Relaxed structures from a DFT study of P on Si's site at the antiphase boundary on (110) in SiC (F-43m)

They can include metastable forms and reference structures, such as a clean host or a free molecule. Learned potentials proposed many of the starting structures, and made any amorphous part.

A guest at one site (C176PSi175, charge +1), relaxed in r2SCAN:
352
Lattice="6.1609 -8.7129 0 6.1609 8.7129 0 0 0 34.0665" pbc="T T T"
Si 4.619 -6.329 0.667
Si 7.701 -6.327 0.675
C 6.16 -5.24 0.682
Si 1.54 -1.972 0.669
Si 4.62 -1.971 0.668
Si 7.701 -1.971 0.665
Si 10.782 -1.971 0.668
C 3.08 -0.882 0.685
C 6.161 -0.883 0.68
C 9.241 -0.883 0.68
Si 4.622 2.384 0.667
Si 7.701 2.384 0.667
C 3.081 3.473 0.682
C 6.161 3.474 0.681
C 9.241 3.474 0.681
C 6.161 7.831 0.685
Si 6.158 -8.506 2.222
Si 3.079 -4.148 2.219
Si 6.159 -4.145 2.214
Si 9.243 -4.145 2.214
C 4.618 -3.058 2.211
C 7.701 -3.06 2.207
Si 3.083 0.207 2.222
Si 6.162 0.207 2.217
Si 9.24 0.207 2.217
C 1.54 1.293 2.228
C 4.621 1.295 2.208
C 7.701 1.295 2.208
C 10.781 1.295 2.208
Si 6.162 4.565 2.219
C 4.623 5.655 2.211
C 7.701 5.654 2.21
Si 4.616 -6.33 3.732
Si 7.701 -6.312 3.736
Si 1.54 -1.976 3.74
Si 4.623 -1.974 3.741
Si 7.701 -1.971 3.732
Si 10.779 -1.974 3.741
Si 4.625 2.383 3.732
Si 7.701 2.383 3.735
C 6.16 -5.242 3.774
C 3.075 -0.88 3.788
C 6.161 -0.886 3.777
C 9.241 -0.886 3.777
C 3.082 3.47 3.774
C 6.161 3.47 3.776
C 9.241 3.47 3.776
C 6.166 7.833 3.788
Si 6.143 -8.509 5.336
Si 3.08 -4.15 5.324
Si 6.17 -4.145 5.307
Si 9.232 -4.145 5.307
C 4.626 -3.074 5.262
C 7.701 -3.065 5.253
Si 3.098 0.204 5.336
Si 6.166 0.207 5.324
Si 9.236 0.207 5.324
C 1.54 1.331 5.313
C 4.623 1.292 5.251
C 7.701 1.294 5.253
C 10.779 1.292 5.251
Si 6.161 4.563 5.324
C 4.615 5.639 5.262
C 7.701 5.645 5.255
Si 4.611 -6.359 6.778
P 7.701 -6.352 6.801
Si 1.54 -1.988 6.776
Si 4.626 -1.985 6.78
Si 7.701 -1.981 6.778
Si 10.777 -1.985 6.78
Si 4.63 2.354 6.778
Si 7.701 2.37 6.778
C 6.202 -5.281 6.913
C 3.08 -0.889 6.906
C 6.161 -0.889 6.907
C 9.241 -0.889 6.907
C 3.04 3.432 6.913
C 6.152 3.47 6.909
C 9.25 3.471 6.909
C 6.161 7.824 6.906
C 6.171 -4.572 8.384
C 3.075 -0.183 8.377
C 6.162 -0.202 8.393
C 9.24 -0.202 8.393
C 3.071 4.141 8.384
C 6.161 4.155 8.394
C 9.242 4.155 8.394
C 6.167 8.53 8.377
Si 4.619 -3.469 8.519
Si 7.701 -3.459 8.524
Si 1.54 0.883 8.543
Si 4.63 0.894 8.531
Si 7.701 0.895 8.528
Si 10.772 0.894 8.531
Si 4.622 5.244 8.519
Si 7.701 5.249 8.526
Si 6.154 -5.656 9.981
C 4.623 -2.383 10.038
C 7.701 -2.385 10.045
Si 3.079 -1.299 9.979
Si 6.163 -1.299 9.977
Si 9.239 -1.299 9.978
C 1.54 1.977 10.029
C 4.622 1.974 10.048
C 7.701 1.974 10.048
C 10.78 1.974 10.048
Si 3.088 3.056 9.98
Si 6.164 3.058 9.98
Si 9.239 3.058 9.98
C 4.619 6.33 10.038
C 7.701 6.333 10.044
Si 6.162 7.414 9.979
C 6.16 -4.559 11.52
C 3.082 -0.203 11.522
C 6.162 -0.205 11.524
C 9.241 -0.205 11.524
C 3.081 4.153 11.52
C 6.161 4.154 11.524
C 9.241 4.154 11.524
C 6.16 8.51 11.522
Si 4.619 -3.472 11.564
Si 7.701 -3.473 11.566
Si 1.54 0.88 11.563
Si 4.624 0.883 11.568
Si 7.701 0.883 11.567
Si 10.779 0.883 11.568
Si 4.623 5.241 11.564
Si 7.701 5.241 11.567
Si 6.159 -5.653 13.082
C 4.621 -2.384 13.091
C 7.701 -2.386 13.092
Si 3.081 -1.297 13.084
Si 6.161 -1.297 13.083
Si 9.241 -1.297 13.083
C 1.54 1.973 13.085
C 4.621 1.972 13.093
C 7.701 1.972 13.094
C 10.781 1.972 13.093
Si 3.082 3.06 13.082
Si 6.162 3.06 13.084
Si 9.241 3.06 13.084
C 4.621 6.328 13.091
C 7.701 6.329 13.093
Si 6.161 7.415 13.084
C 6.161 -4.562 14.619
Si 4.62 -3.473 14.633
Si 7.701 -3.473 14.633
C 3.081 -0.205 14.619
C 6.161 -0.206 14.621
C 9.241 -0.206 14.621
Si 1.54 0.884 14.63
Si 4.621 0.884 14.634
Si 7.701 0.884 14.634
Si 10.781 0.884 14.634
C 3.081 4.151 14.619
C 6.161 4.151 14.621
C 9.241 4.151 14.621
Si 4.621 5.24 14.633
Si 7.701 5.24 14.634
C 6.161 8.508 14.619
Si 6.161 -5.653 16.17
C 4.621 -2.385 16.164
C 7.701 -2.385 16.165
Si 3.081 -1.296 16.17
Si 6.161 -1.296 16.17
Si 9.241 -1.296 16.17
C 1.54 1.972 16.162
C 4.621 1.972 16.165
C 7.701 1.972 16.166
C 10.782 1.972 16.165
Si 3.081 3.06 16.169
Si 6.161 3.06 16.171
Si 9.241 3.06 16.171
C 4.621 6.328 16.164
C 7.701 6.329 16.165
Si 6.161 7.417 16.17
C 6.161 -4.562 17.709
Si 4.621 -3.473 17.707
Si 7.701 -3.473 17.707
C 3.081 -0.206 17.709
C 6.161 -0.206 17.71
C 9.241 -0.206 17.71
Si 1.54 0.883 17.705
Si 4.621 0.883 17.707
Si 7.701 0.883 17.707
Si 10.782 0.883 17.707
C 3.081 4.15 17.709
C 6.161 4.151 17.71
C 9.241 4.151 17.71
Si 4.621 5.24 17.707
Si 7.701 5.24 17.707
C 6.161 8.507 17.709
C 4.621 -2.385 19.237
C 7.701 -2.385 19.237
C 1.54 1.972 19.237
C 4.621 1.972 19.238
C 7.701 1.971 19.238
C 10.782 1.972 19.238
C 4.621 6.328 19.237
C 7.701 6.328 19.238
Si 6.161 -5.654 19.257
Si 3.081 -1.297 19.257
Si 6.161 -1.297 19.257
Si 9.241 -1.297 19.257
Si 3.081 3.059 19.257
Si 6.161 3.059 19.258
Si 9.241 3.059 19.257
Si 6.161 7.416 19.257
C 6.161 -4.561 20.807
Si 4.621 -3.474 20.773
Si 7.701 -3.474 20.773
C 3.081 -0.204 20.807
C 6.161 -0.204 20.807
C 9.241 -0.204 20.807
Si 1.54 0.882 20.773
Si 4.621 0.882 20.773
Si 7.701 0.882 20.773
Si 10.782 0.882 20.773
C 3.081 4.152 20.807
C 6.161 4.152 20.807
C 9.241 4.152 20.807
Si 4.621 5.239 20.773
Si 7.701 5.239 20.774
C 6.161 8.509 20.807
C 4.621 -2.382 22.285
C 7.701 -2.382 22.285
C 1.54 1.974 22.285
C 4.621 1.974 22.285
C 7.701 1.974 22.285
C 10.782 1.974 22.285
C 4.621 6.331 22.285
C 7.701 6.331 22.286
Si 6.161 -5.657 22.361
Si 3.081 -1.301 22.361
Si 6.161 -1.301 22.361
Si 9.241 -1.301 22.361
Si 3.081 3.055 22.361
Si 6.161 3.056 22.361
Si 9.241 3.056 22.361
Si 6.161 7.412 22.361
Si 4.621 -3.464 23.811
Si 7.701 -3.464 23.811
Si 1.54 0.893 23.811
Si 4.621 0.893 23.811
Si 7.701 0.893 23.811
Si 10.782 0.893 23.811
Si 4.621 5.249 23.811
Si 7.701 5.249 23.811
C 6.161 -4.557 23.941
C 3.08 -0.201 23.941
C 6.161 -0.201 23.941
C 9.241 -0.201 23.941
C 3.08 4.156 23.941
C 6.161 4.156 23.941
C 9.241 4.156 23.941
C 6.161 8.512 23.941
C 6.161 -5.244 25.428
C 3.08 -0.887 25.428
C 6.161 -0.887 25.428
C 9.241 -0.888 25.428
C 3.08 3.469 25.428
C 6.161 3.469 25.428
C 9.241 3.469 25.428
C 6.161 7.826 25.428
Si 4.621 -6.337 25.557
Si 7.701 -6.337 25.557
Si 1.54 -1.981 25.557
Si 4.621 -1.981 25.557
Si 7.701 -1.981 25.557
Si 10.782 -1.981 25.557
Si 4.621 2.375 25.557
Si 7.701 2.376 25.557
Si 6.161 -8.5 27.007
Si 3.08 -4.143 27.007
Si 6.161 -4.144 27.007
Si 9.241 -4.144 27.007
Si 3.08 0.213 27.007
Si 6.161 0.213 27.006
Si 9.241 0.213 27.006
Si 6.161 4.569 27.007
C 4.621 -3.062 27.083
C 7.701 -3.062 27.083
C 1.54 1.294 27.084
C 4.621 1.294 27.083
C 7.701 1.294 27.083
C 10.781 1.294 27.083
C 4.621 5.651 27.083
C 7.701 5.651 27.084
Si 4.62 -6.327 28.594
Si 7.701 -6.327 28.596
C 6.161 -5.24 28.562
Si 1.54 -1.97 28.595
Si 4.621 -1.97 28.594
Si 7.701 -1.97 28.594
Si 10.781 -1.97 28.594
C 3.08 -0.884 28.562
C 6.161 -0.884 28.561
C 9.241 -0.884 28.561
Si 4.621 2.386 28.594
Si 7.701 2.386 28.594
C 3.08 3.473 28.562
C 6.161 3.473 28.562
C 9.241 3.473 28.562
C 6.161 7.829 28.562
Si 6.161 -8.503 30.111
Si 3.08 -4.147 30.11
Si 6.161 -4.147 30.11
Si 9.241 -4.147 30.11
C 4.621 -3.06 30.131
C 7.701 -3.06 30.131
Si 3.08 0.209 30.111
Si 6.161 0.209 30.11
Si 9.241 0.209 30.11
C 1.54 1.297 30.134
C 4.621 1.297 30.131
C 7.701 1.297 30.131
C 10.781 1.297 30.131
Si 6.161 4.566 30.11
C 4.621 5.653 30.131
C 7.701 5.654 30.132
Si 4.62 -6.328 31.661
Si 7.701 -6.328 31.664
C 6.161 -5.239 31.659
Si 1.54 -1.971 31.662
Si 4.621 -1.971 31.661
Si 7.701 -1.972 31.66
Si 10.781 -1.971 31.661
C 3.08 -0.882 31.661
C 6.161 -0.882 31.658
C 9.241 -0.883 31.658
Si 4.621 2.385 31.661
Si 7.701 2.385 31.66
C 3.08 3.474 31.66
C 6.161 3.474 31.659
C 9.241 3.474 31.659
C 6.161 7.831 31.661
Si 6.16 -8.505 33.199
Si 3.08 -4.148 33.197
Si 6.161 -4.149 33.197
Si 9.241 -4.148 33.197
C 4.62 -3.06 33.205
C 7.701 -3.061 33.203
Si 3.081 0.208 33.199
Si 6.161 0.208 33.196
Si 9.241 0.208 33.196
C 1.54 1.296 33.21
C 4.621 1.296 33.203
C 7.701 1.296 33.203
C 10.781 1.296 33.203
Si 6.161 4.564 33.197
C 4.621 5.653 33.205
C 7.701 5.653 33.204

A guest at one site (C176PSi175, charge +1), relaxed in r2SCAN:
352
Lattice="6.1609 -8.7129 0 6.1609 8.7129 0 0 0 34.0665" pbc="T T T"
Si 4.619 -6.325 0.665
Si 7.702 -6.325 0.665
C 6.16 -5.239 0.681
Si 1.542 -1.973 0.673
Si 4.621 -1.973 0.667
Si 7.7 -1.973 0.667
Si 10.779 -1.973 0.673
C 3.08 -0.883 0.682
C 6.16 -0.884 0.681
C 9.241 -0.883 0.682
Si 4.621 2.384 0.669
Si 7.699 2.384 0.669
C 3.082 3.476 0.685
C 6.16 3.475 0.684
C 9.239 3.476 0.685
C 6.16 7.828 0.698
Si 6.16 -8.488 2.216
Si 3.083 -4.15 2.224
Si 6.16 -4.145 2.216
Si 9.238 -4.15 2.224
C 4.62 -3.06 2.209
C 7.701 -3.06 2.209
Si 3.084 0.207 2.217
Si 6.16 0.206 2.218
Si 9.237 0.207 2.217
C 1.541 1.295 2.208
C 4.62 1.295 2.208
C 7.701 1.295 2.208
C 10.78 1.295 2.208
Si 6.16 4.561 2.225
C 4.625 5.658 2.22
C 7.695 5.658 2.22
Si 4.631 -6.327 3.725
Si 7.69 -6.327 3.725
Si 4.625 -1.975 3.738
Si 7.696 -1.975 3.738
Si 4.619 2.378 3.738
Si 7.701 2.378 3.737
C 6.16 -5.241 3.776
Si 1.557 -1.978 3.752
Si 10.764 -1.978 3.752
C 3.081 -0.885 3.778
C 6.16 -0.885 3.777
C 9.24 -0.885 3.778
C 3.073 3.459 3.784
C 6.16 3.466 3.779
C 9.248 3.459 3.784
C 6.16 7.86 3.833
P 6.16 -8.495 5.32
Si 3.086 -4.152 5.326
Si 9.235 -4.152 5.326
Si 6.16 -4.142 5.327
C 4.62 -3.064 5.253
C 7.7 -3.064 5.253
Si 3.086 0.191 5.33
Si 6.16 0.206 5.328
Si 9.234 0.191 5.33
C 1.489 1.261 5.256
C 4.61 1.291 5.255
C 7.711 1.291 5.255
C 10.832 1.261 5.256
Si 6.16 4.558 5.329
C 4.617 5.642 5.255
C 7.703 5.642 5.255
Si 4.628 -6.335 6.794
Si 7.693 -6.335 6.794
Si 1.547 -1.987 6.769
Si 4.625 -1.986 6.781
Si 7.696 -1.986 6.781
Si 10.773 -1.986 6.769
Si 4.62 2.37 6.782
Si 7.7 2.37 6.782
C 6.16 -5.241 6.908
C 3.079 -0.891 6.911
C 6.16 -0.887 6.908
C 9.242 -0.891 6.911
C 3.079 3.462 6.897
C 6.16 3.465 6.907
C 9.242 3.462 6.897
C 6.16 7.852 6.852
C 6.161 -4.555 8.395
C 3.082 -0.201 8.392
C 6.161 -0.201 8.394
C 9.24 -0.201 8.392
C 3.082 4.159 8.383
C 6.161 4.151 8.393
C 9.24 4.159 8.382
C 6.161 8.524 8.353
Si 4.621 -3.461 8.528
Si 7.701 -3.461 8.528
Si 1.549 0.894 8.528
Si 4.623 0.892 8.529
Si 7.698 0.892 8.529
Si 10.772 0.894 8.528
Si 4.629 5.248 8.527
Si 7.692 5.248 8.527
Si 6.161 -5.655 9.979
C 4.62 -2.383 10.047
C 7.701 -2.383 10.047
Si 3.082 -1.301 9.98
Si 6.161 -1.3 9.98
Si 9.239 -1.301 9.98
C 1.54 1.975 10.043
C 4.62 1.974 10.048
C 7.701 1.974 10.048
C 10.781 1.975 10.043
Si 3.083 3.058 9.977
Si 6.161 3.054 9.981
Si 9.238 3.058 9.977
C 4.62 6.331 10.041
C 7.701 6.331 10.041
Si 6.161 7.41 9.962
C 6.161 -4.56 11.524
C 3.08 -0.204 11.524
C 6.161 -0.204 11.525
C 9.241 -0.204 11.524
C 3.081 4.153 11.522
C 6.161 4.153 11.524
C 9.241 4.153 11.522
C 6.161 8.51 11.509
Si 4.621 -3.473 11.567
Si 7.701 -3.473 11.567
Si 1.541 0.883 11.564
Si 4.621 0.882 11.567
Si 7.701 0.883 11.567
Si 10.78 0.883 11.564
Si 4.621 5.24 11.565
Si 7.7 5.24 11.565
Si 6.161 -5.654 13.083
C 4.621 -2.385 13.094
C 7.701 -2.385 13.094
Si 3.081 -1.297 13.083
Si 6.161 -1.297 13.084
Si 9.241 -1.297 13.083
C 1.54 1.971 13.091
C 4.621 1.971 13.094
C 7.701 1.972 13.094
C 10.782 1.971 13.091
Si 3.081 3.059 13.082
Si 6.161 3.059 13.083
Si 9.241 3.059 13.082
C 4.621 6.329 13.091
C 7.701 6.328 13.091
Si 6.161 7.415 13.076
C 6.161 -4.563 14.621
Si 4.621 -3.473 14.633
Si 7.701 -3.473 14.633
C 3.081 -0.206 14.621
C 6.161 -0.206 14.622
C 9.241 -0.206 14.621
Si 1.54 0.883 14.632
Si 4.621 0.883 14.633
Si 7.701 0.883 14.633
Si 10.781 0.883 14.631
C 3.081 4.15 14.62
C 6.161 4.151 14.621
C 9.241 4.15 14.62
Si 4.621 5.24 14.632
Si 7.701 5.24 14.632
C 6.161 8.507 14.616
Si 6.161 -5.653 16.17
C 4.621 -2.385 16.166
C 7.701 -2.385 16.166
Si 3.081 -1.297 16.17
Si 6.161 -1.297 16.17
Si 9.241 -1.297 16.17
C 1.54 1.971 16.165
C 4.621 1.971 16.166
C 7.701 1.972 16.166
C 10.782 1.971 16.165
Si 3.081 3.06 16.169
Si 6.161 3.06 16.17
Si 9.241 3.06 16.169
C 4.621 6.328 16.165
C 7.701 6.328 16.165
Si 6.161 7.416 16.167
C 6.161 -4.563 17.71
Si 4.621 -3.474 17.707
Si 7.701 -3.474 17.707
C 3.081 -0.206 17.71
C 6.161 -0.206 17.711
C 9.241 -0.206 17.71
Si 1.54 0.883 17.706
Si 4.621 0.883 17.707
Si 7.701 0.883 17.707
Si 10.782 0.883 17.706
C 3.081 4.15 17.71
C 6.161 4.15 17.71
C 9.241 4.15 17.71
Si 4.621 5.24 17.706
Si 7.701 5.239 17.706
C 6.161 8.506 17.708
C 4.621 -2.385 19.238
C 7.701 -2.385 19.238
C 1.54 1.971 19.238
C 4.621 1.971 19.238
C 7.701 1.971 19.238
C 10.782 1.971 19.238
C 4.621 6.328 19.238
C 7.701 6.328 19.238
Si 6.161 -5.654 19.257
Si 3.081 -1.298 19.257
Si 6.161 -1.298 19.257
Si 9.241 -1.298 19.257
Si 3.081 3.059 19.257
Si 6.161 3.059 19.257
Si 9.241 3.059 19.257
Si 6.161 7.415 19.256
C 6.161 -4.561 20.808
Si 4.621 -3.474 20.773
Si 7.701 -3.474 20.773
C 3.081 -0.205 20.808
C 6.161 -0.205 20.808
C 9.241 -0.205 20.808
Si 1.54 0.882 20.773
Si 4.621 0.882 20.773
Si 7.701 0.882 20.773
Si 10.782 0.882 20.773
C 3.081 4.152 20.808
C 6.161 4.152 20.808
C 9.242 4.152 20.808
Si 4.621 5.239 20.773
Si 7.701 5.239 20.773
C 6.161 8.508 20.807
C 4.621 -2.383 22.286
C 7.701 -2.383 22.286
C 1.54 1.974 22.286
C 4.621 1.974 22.286
C 7.701 1.974 22.286
C 10.782 1.974 22.286
C 4.621 6.33 22.286
C 7.701 6.33 22.286
Si 6.161 -5.658 22.361
Si 3.081 -1.301 22.361
Si 6.161 -1.301 22.361
Si 9.241 -1.301 22.361
Si 3.081 3.055 22.361
Si 6.161 3.055 22.361
Si 9.241 3.055 22.361
Si 6.161 7.412 22.361
Si 4.621 -3.464 23.811
Si 7.701 -3.464 23.811
Si 1.54 0.893 23.811
Si 4.621 0.893 23.811
Si 7.701 0.893 23.811
Si 10.782 0.893 23.811
Si 4.621 5.249 23.811
Si 7.701 5.249 23.811
C 6.161 -4.557 23.942
C 3.081 -0.2 23.942
C 6.161 -0.2 23.942
C 9.241 -0.2 23.942
C 3.08 4.156 23.942
C 6.161 4.156 23.942
C 9.241 4.156 23.942
C 6.161 8.512 23.942
C 6.161 -5.244 25.429
C 3.08 -0.887 25.429
C 6.161 -0.887 25.429
C 9.241 -0.887 25.429
C 3.08 3.469 25.429
C 6.161 3.469 25.429
C 9.241 3.469 25.429
C 6.161 7.826 25.429
Si 4.621 -6.337 25.557
Si 7.701 -6.337 25.557
Si 1.54 -1.981 25.557
Si 4.621 -1.981 25.557
Si 7.701 -1.981 25.557
Si 10.781 -1.981 25.557
Si 4.621 2.376 25.557
Si 7.701 2.376 25.557
Si 6.161 -8.5 27.008
Si 3.08 -4.143 27.007
Si 6.161 -4.143 27.006
Si 9.241 -4.143 27.007
Si 3.08 0.213 27.007
Si 6.161 0.213 27.006
Si 9.241 0.213 27.007
Si 6.161 4.57 27.007
C 4.621 -3.062 27.084
C 7.701 -3.062 27.084
C 1.54 1.294 27.085
C 4.621 1.295 27.084
C 7.701 1.295 27.084
C 10.781 1.294 27.085
C 4.621 5.651 27.085
C 7.701 5.651 27.085
Si 4.62 -6.326 28.594
Si 7.701 -6.326 28.594
C 6.161 -5.24 28.562
Si 1.54 -1.97 28.595
Si 4.621 -1.97 28.594
Si 7.701 -1.97 28.594
Si 10.781 -1.97 28.595
C 3.08 -0.883 28.563
C 6.161 -0.883 28.562
C 9.241 -0.883 28.563
Si 4.621 2.387 28.594
Si 7.701 2.387 28.594
C 3.08 3.473 28.563
C 6.161 3.473 28.563
C 9.241 3.473 28.563
C 6.161 7.83 28.565
Si 6.161 -8.503 30.113
Si 3.08 -4.147 30.111
Si 6.161 -4.147 30.11
Si 9.241 -4.147 30.111
C 4.62 -3.059 30.132
C 7.701 -3.059 30.132
Si 3.08 0.21 30.11
Si 6.161 0.21 30.11
Si 9.241 0.21 30.11
C 1.54 1.297 30.133
C 4.62 1.297 30.132
C 7.701 1.297 30.132
C 10.781 1.297 30.133
Si 6.161 4.566 30.111
C 4.62 5.654 30.134
C 7.701 5.654 30.134
Si 4.62 -6.327 31.661
Si 7.701 -6.327 31.661
C 6.161 -5.239 31.659
Si 1.54 -1.971 31.663
Si 4.621 -1.971 31.66
Si 7.701 -1.971 31.66
Si 10.781 -1.971 31.663
C 3.08 -0.882 31.66
C 6.161 -0.882 31.659
C 9.241 -0.882 31.66
Si 4.621 2.385 31.661
Si 7.7 2.385 31.661
C 3.08 3.475 31.661
C 6.161 3.475 31.661
C 9.241 3.475 31.661
C 6.161 7.831 31.666
Si 6.161 -8.503 33.203
Si 3.08 -4.147 33.198
Si 6.16 -4.148 33.196
Si 9.241 -4.147 33.198
C 4.62 -3.06 33.203
C 7.701 -3.06 33.203
Si 3.081 0.208 33.197
Si 6.161 0.208 33.197
Si 9.24 0.208 33.197
C 1.54 1.297 33.206
C 4.621 1.297 33.204
C 7.7 1.297 33.204
C 10.781 1.297 33.206
Si 6.16 4.565 33.199
C 4.621 5.654 33.208
C 7.7 5.654 33.208
